Relaxed surfaces of SiO2 (I-42d)

Miller indices refer to the conventional cell with roughly a = 5.0 Å, c = 7.3 Å. A slab's termination, or an adsorbate's site, needn't be the most stable one. Unless it was free, the lattice is the bulk crystal's, which may come from another functional.

A (105) slab (64 O and 32 Si atoms), relaxed in r2SCAN with the first 34 atoms held:
96
Lattice="9.9029 0 0 -2.4757 12.9076 0 0 0 24.9441" pbc="T T F"
Si 2.476 2.591 10.543
Si 7.427 2.591 10.543
O 1.238 10.953 10.933
O 6.189 10.953 10.933
O 1.994 4.037 11.069
O 6.946 4.037 11.069
O -1.238 10.029 11.205
O 3.714 10.029 11.205
Si 2.476 5.483 11.595
Si 7.427 5.483 11.595
O 2.957 1.663 11.771
O 7.909 1.663 11.771
Si 0 10.75 11.946
Si 4.951 10.75 11.946
O 1.238 6.204 12.336
O 6.189 6.204 12.336
O -0.481 12.196 12.472
O 4.47 12.196 12.472
O 3.714 5.281 12.608
O 8.665 5.281 12.608
Si 2.476 0.735 12.998
Si 7.427 0.735 12.998
O 0.481 9.822 13.174
O 5.433 9.822 13.174
Si 0 6.001 13.349
Si 4.951 6.001 13.349
O 1.238 1.456 13.739
O 6.189 1.456 13.739
O -0.481 7.448 13.875
O 4.47 7.448 13.875
O 3.714 0.532 14.012
O 8.665 0.532 14.012
Si 0 8.894 14.401
Si 4.951 8.894 14.401
O 0.729 5.944 6.215
O 5.143 12.218 7.384
Si 0.229 5.716 7.635
O 5.488 1.089 7.943
O 9.646 1.137 7.936
O -1.245 6.52 8.022
O 0.3 4.04 8.09
O 3.638 6.468 8.108
O 5.185 4.041 8.236
Si 4.953 5.621 8.333
Si 6.385 12.695 8.422
Si 3.957 12.697 8.456
O 6.166 6.551 8.622
Si 0.008 2.589 8.731
Si 5.043 2.411 8.828
O 1.106 6.486 8.865
O 7.425 11.497 8.915
O 3.016 11.491 9.048
Si 7.658 7.183 9.068
Si 2.485 7.19 9.159
O 3.529 2.51 9.323
O 2.395 8.837 9.335
O 7.4 8.816 9.301
O 8.466 2.85 9.402
O 7.649 0.205 9.52
O 1.097 2.087 9.841
O 5.936 2.136 10.11
Si 2.549 10.314 10.11
Si 7.439 10.29 10.082
O 3.089 6.529 10.52
O 7.947 6.539 10.508
O 5.45 4.929 14.434
O 0.632 4.976 14.429
Si 5.03 1.175 14.842
O 3.46 9.353 14.829
Si 0.008 1.19 14.853
O -1.378 9.395 15.106
O 5.179 11.279 15.422
O 5.987 8.638 15.545
O 4.9 2.638 15.646
O -0.06 2.681 15.604
O 1.056 8.972 15.62
Si 0.018 4.322 15.788
Si 5.171 4.276 15.872
O 3.015 12.889 15.891
O 7.427 12.903 16.03
O 8.535 5.019 16.067
Si 2.571 9.074 16.113
Si 7.433 8.896 16.215
O 3.685 4.918 16.33
Si 3.961 11.692 16.486
Si 6.387 11.699 16.522
Si 2.485 5.866 16.613
O 2.723 7.445 16.704
O 1.16 5.036 16.848
O 6.183 4.939 16.909
O 7.715 7.443 16.858
O 3.019 10.391 17.002
O 7.174 10.351 17.007
Si 7.646 5.763 17.302
O 5.145 12.172 17.559
O 8.142 5.53 18.722

A (112) slab (40 O and 20 Si atoms), relaxed in r2SCAN with the first 24 atoms held:
60
Lattice="7.0024 0 0 0 10.1262 0 0 0 26.3657" pbc="T T F"
O 2.285 2.491 11.918
O 6.468 5.022 11.918
O 2.285 7.554 11.918
O 6.468 10.086 11.918
O 4.036 0.699 12.691
O 4.717 3.231 12.691
O 4.036 5.762 12.691
O 4.717 8.294 12.691
Si 3.501 2.2 12.937
Si 5.252 4.732 12.937
Si 3.501 7.263 12.937
Si 5.252 9.795 12.937
O 2.966 2.38 14.447
O 5.787 4.912 14.447
O 2.966 7.443 14.447
O 5.787 9.975 14.447
O 1.216 0.589 15.22
O 0.535 3.12 15.22
O 1.216 5.652 15.22
O 0.535 8.183 15.22
Si 1.751 2.09 15.466
Si 0 4.621 15.466
Si 1.751 7.153 15.466
Si 0 9.684 15.466
O 1.996 2.719 6.95
O 4.279 1.29 7.429
O 4.56 3.768 7.431
O 4.125 8.8 7.519
Si 3.317 2.681 7.705
O 5.407 6.668 7.943
Si 4.731 0.003 8.119
O 3.238 5.852 8.136
Si 4.76 5.132 8.215
Si 3.928 7.334 8.267
O 5.721 10.092 9.337
O 3.154 2.562 9.393
O 5.557 4.816 9.584
O 3.117 7.867 9.574
O 1.109 0.982 10.09
O 0.727 3.516 10.112
O 1.018 6.069 10.079
O 0.637 8.568 10.107
Si 1.858 2.411 10.344
Si 6.956 4.88 10.39
Si 1.76 7.457 10.402
Si 0.007 10.003 10.4
O 4.677 3.103 16.3
O 2.319 2.26 16.983
O 6.498 4.788 17.021
O 2.347 7.411 16.967
O 6.515 9.808 16.967
Si 5.025 4.24 17.423
Si 3.873 2.19 17.459
O 4.146 5.632 17.506
Si 3.797 7.151 17.53
O 4.278 0.683 17.693
O 4.736 8.26 17.988
Si 5.497 9.82 18.254
O 4.407 3.296 18.615
O 6.032 9.964 19.663

A (102) slab (32 O and 16 Si atoms), relaxed in r2SCAN with the first 18 atoms held:
48
Lattice="4.9514 0 0 0 12.3115 0 0 0 25.4875" pbc="T T F"
O 1.238 8.485 10.823
Si 2.476 0.182 11.273
O 0.481 4.799 11.273
Si 2.476 9.415 11.273
O 1.994 10.954 11.273
O 1.238 1.112 11.722
O 3.714 0.338 12.294
Si 0 1.268 12.744
O 4.47 2.807 12.744
Si 0 4.346 12.744
O 2.957 8.963 12.744
O 3.714 5.277 13.193
O 1.238 4.502 13.765
O 0.481 0.816 14.215
Si 2.476 5.433 14.215
O 1.994 6.972 14.215
Si 2.476 8.511 14.215
O 1.238 9.441 14.664
O 3.163 4.621 6.785
O 3.837 11.835 7.673
O 2.636 2.183 7.913
Si 2.71 3.982 8.089
Si 0.187 11.061 8.123
O 1.4 12.042 8.098
Si 2.755 0.677 8.306
O 0.373 9.532 8.489
O 1.257 4.406 8.769
O 3.683 4.253 9.432
O 4.889 6.747 9.423
Si 0.112 5.039 9.672
Si 0.054 8.314 9.741
O 3.118 0.553 9.866
O 3.675 9.094 10.245
O 3.674 8.912 15.218
O 2.897 4.817 15.618
Si 0.225 0.397 15.77
Si 0.128 9.416 15.843
O 0.061 11.142 16.117
O 3.874 1.286 16.269
O 1.372 1.242 16.651
Si 2.676 2.109 16.858
O 0.534 8.362 16.965
Si 3.037 5.203 17.192
O 4.502 5.757 17.377
O 2.81 3.466 17.625
O 1.936 6.19 17.707
Si 0.503 7.005 18.053
O 0.17 7.407 19.477

A (114) slab (28 O and 14 Si atoms), relaxed in r2SCAN with the first 16 atoms held:
42
Lattice="7.0024 0 0 3.5012 7.9 0 0 0 24.7513" pbc="T T F"
Si 5.252 5.785 10.349
O 5.787 7.286 10.597
O 7.537 2.732 10.912
Si 3.501 0.283 11.16
O 2.966 1.784 11.408
O 4.717 5.131 11.723
Si 1.751 2.681 11.97
O 2.285 4.182 12.218
O 7.537 7.529 12.533
Si 3.501 5.08 12.781
O 2.966 6.581 13.028
O 1.216 2.027 13.344
Si 8.753 7.478 13.591
O 5.787 1.079 13.839
O 4.036 4.426 14.154
Si 7.002 1.976 14.402
O 4.817 7.139 7.158
O 3.276 4.837 7.339
Si 3.626 6.53 7.893
O 9.246 7.584 7.925
O 3.858 2.105 8.047
Si 2.978 3.441 7.994
Si 5.153 1.029 8.62
O 6.261 2.203 8.726
O 1.54 3.416 8.651
Si 7.122 3.323 9.481
O 3.906 5.971 9.452
O 6.349 4.742 9.679
O 4.66 0.506 10.064
O 8.184 6.933 14.96
O 6.24 3.23 15.078
Si 5.042 4.351 15.425
O 0.805 1.03 15.565
O 5.942 5.68 15.606
Si 7.315 6.315 16.155
Si 2.089 1.138 16.511
O 4.012 4.243 16.637
O 8.312 5.239 16.83
O 6.589 7.819 16.756
O 2.223 2.576 17.073
Si 2.579 4.243 17.537
O 2.692 4.467 19.028

A (105) slab (64 O and 32 Si atoms), relaxed in r2SCAN with the first 34 atoms held:
96
Lattice="4.9514 0 0 0 25.8152 0 0 0 24.9441" pbc="T T F"
Si 2.476 2.591 10.543
Si 0 15.498 10.543
O 1.238 10.953 10.933
O 3.714 23.86 10.933
O 1.994 4.037 11.069
O 4.47 16.945 11.069
O 3.714 10.029 11.205
O 1.238 22.937 11.205
Si 2.476 5.483 11.595
Si 0 18.391 11.595
O 2.957 1.663 11.771
O 0.481 14.57 11.771
Si 0 10.75 11.946
Si 2.476 23.658 11.946
O 1.238 6.204 12.336
O 3.714 19.112 12.336
O 4.47 12.196 12.472
O 1.994 25.104 12.472
O 3.714 5.281 12.608
O 1.238 18.188 12.608
Si 2.476 0.735 12.998
Si 0 13.642 12.998
O 0.481 9.822 13.174
O 2.957 22.73 13.174
Si 0 6.001 13.349
Si 2.476 18.909 13.349
O 1.238 1.456 13.739
O 3.714 14.363 13.739
O 4.47 7.448 13.875
O 1.994 20.355 13.875
O 3.714 0.532 14.012
O 1.238 13.44 14.012
Si 0 8.894 14.401
Si 2.476 21.801 14.401
O 0.447 5.752 6.18
O 3.279 24.821 7.449
O 0.547 12.125 7.572
Si 0.135 5.706 7.731
O 0.031 1.157 7.834
O 2.437 14.033 7.846
Si 2.567 18.564 7.92
O 3.684 6.529 8.06
Si 1.917 12.484 8.111
O 2.773 16.942 8.088
O 1.213 19.453 8.058
Si 4.52 25.448 8.061
O 0.278 4.058 8.173
O 3.683 19.471 8.624
Si 0.076 2.562 8.75
O 1.161 6.539 8.696
Si 2.534 15.388 8.731
Si 2.591 7.149 9.083
O 2.811 11.525 9.052
Si 0.129 20.154 9.112
O 0.432 24.493 9.097
O 2.412 8.819 9.319
O 4.903 21.764 9.316
O 3.576 2.616 9.417
O 1.143 15.669 9.46
O 3.641 14.958 9.807
O 1.127 2.036 9.862
Si 2.514 10.249 10.109
Si 0.064 23.262 10.108
O 3.018 6.537 10.514
O 0.535 19.434 10.492
O 0.542 4.947 14.43
O 3.011 17.866 14.452
Si 0.038 1.236 14.835
Si 2.54 14.038 14.836
O 3.603 9.449 15.082
O 1.165 22.342 15.137
O 1.1 8.869 15.527
O 3.619 21.631 15.484
O 4.887 2.666 15.625
O 2.428 15.536 15.628
O 2.907 12.806 15.847
Si 2.605 17.146 15.832
Si 0.115 4.336 15.861
O 0.336 25.775 15.892
O 3.637 4.946 16.249
Si 2.552 8.922 16.195
Si 0.058 21.912 16.213
O 1.207 17.829 16.32
O 2.754 7.426 16.771
Si 4.393 24.816 16.833
O 1.208 4.956 16.885
Si 2.044 11.852 16.883
O 3.689 17.847 16.886
O 0.298 20.358 16.856
Si 0.092 18.736 17.024
O 2.507 10.328 17.11
O 4.913 23.267 17.099
Si 2.611 5.779 17.213
O 3.022 25.175 17.372
O 0.803 12.478 17.495
O 2.923 5.733 18.764

A (116) slab (36 O and 18 Si atoms), relaxed in r2SCAN with the first 20 atoms held:
54
Lattice="7.0024 0 0 0 11.1221 0 0 0 24.0821" pbc="T T F"
O 2.966 2.652 10.314
O 5.787 8.213 10.314
Si 1.751 3.457 11.002
Si 0 9.018 11.002
O 4.036 0.355 11.114
O 4.717 5.916 11.114
O 2.285 4.906 11.465
O 6.468 10.467 11.465
Si 5.252 0.151 12.153
Si 3.501 5.712 12.153
O 1.216 2.61 12.265
O 0.535 8.171 12.265
O 5.787 1.6 12.617
O 2.966 7.161 12.617
Si 0 2.405 13.304
Si 1.751 7.967 13.304
O 4.036 4.864 13.416
O 4.717 10.426 13.416
O 6.468 3.854 13.768
O 2.285 9.415 13.768
O 5.465 1.846 6.336
Si 5.827 2.411 7.687
O 2.055 8.981 7.74
O 6.682 3.823 7.794
O 0.299 0.036 8.367
Si 1.644 10.436 8.446
O 1.196 6.335 8.644
Si 0.089 5.037 8.829
O 2.929 0.23 8.857
O 5.742 5.944 8.87
Si 1.981 7.771 8.854
O 5.06 1.959 9.07
O 3.487 7.398 9.309
Si 3.751 1.293 9.794
Si 4.93 6.915 9.865
O 0.558 4.054 10.049
O 1.292 8.928 9.955
O 0.622 1.546 14.493
Si 5.197 4.613 14.49
Si 3.558 10.151 14.519
O 1.258 7.139 14.569
O 2.984 0.403 15.124
O 6.01 5.869 15.051
O 4.396 9.136 15.557
O 4.143 4.2 15.733
Si 0.358 6.497 15.697
Si 1.578 1.08 15.769
Si 2.572 4.16 16.063
O 2.076 2.703 16.206
O 1.434 5.294 16.235
Si 4.928 7.867 16.391
O 6.57 7.665 16.554
O 0.921 0.305 16.903
O 3.948 6.854 16.966
